Relaxed point defects in Y2ScSi2 (P4/mbm)

Each is one defect in a periodic cell, named by the atoms that it adds and removes. Nearby atoms may have rearranged, and its site needn't be the most stable one. Unless it was free, the lattice is the bulk crystal's, which may come from another functional.

One interstitial N atom (NSc12Si24Y24), relaxed in PBEsol with the lattice free:
61
Lattice="-7.1677 -7.1677 0 -7.1677 7.1677 0 0 0 -12.5983" pbc="T T T"
Sc -7.174 0.002 -12.573
Sc -0.007 0.002 -12.597
Y -8.437 -4.836 -10.506
Y -5.988 -2.214 -10.506
Y -2.337 -1.261 -10.506
Y -9.39 -1.184 -10.506
N -7.174 0.002 -10.506
Y -4.959 1.188 -10.506
Y -12.012 1.265 -10.506
Y -8.36 2.217 -10.506
Y -5.911 4.839 -10.506
Si -6.304 -4.439 -8.408
Sc -3.591 -3.582 -8.413
Si -8.063 -2.745 -8.378
Si -11.615 -0.869 -8.408
Si -4.428 -0.886 -8.378
Sc -7.174 0.002 -8.439
Sc -0.007 0.002 -8.415
Si -9.921 0.89 -8.378
Si -2.734 0.873 -8.408
Si -6.286 2.748 -8.378
Sc -3.591 3.586 -8.413
Si -8.045 4.442 -8.408
Y -8.438 -4.849 -6.307
Y -5.911 -2.323 -6.303
Y -9.499 -1.261 -6.303
Y -2.324 -1.262 -6.307
Y -12.025 1.266 -6.307
Y -4.85 1.265 -6.303
Y -8.437 2.327 -6.303
Y -5.91 4.852 -6.307
Si -6.308 -4.45 -4.207
Sc -3.591 -3.582 -4.207
Si -8.043 -2.717 -4.207
Si -11.626 -0.864 -4.207
Si -4.456 -0.867 -4.207
Sc -7.174 0.002 -4.207
Sc -0.007 0.002 -4.207
Si -9.893 0.87 -4.207
Si -2.722 0.868 -4.207
Si -6.306 2.721 -4.207
Sc -3.591 3.586 -4.207
Si -8.04 4.454 -4.207
Y -8.438 -4.849 -2.107
Y -5.911 -2.323 -2.111
Y -9.499 -1.261 -2.111
Y -2.324 -1.262 -2.107
Y -12.025 1.266 -2.107
Y -4.85 1.265 -2.111
Y -8.437 2.327 -2.111
Y -5.91 4.852 -2.107
Si -6.304 -4.439 -0.006
Sc -3.591 -3.582 -0.001
Si -8.063 -2.745 -0.036
Si -11.615 -0.869 -0.006
Si -4.428 -0.886 -0.036
Si -9.921 0.89 -0.036
Si -2.734 0.873 -0.006
Si -6.286 2.748 -0.036
Sc -3.591 3.586 -0.001
Si -8.045 4.442 -0.006
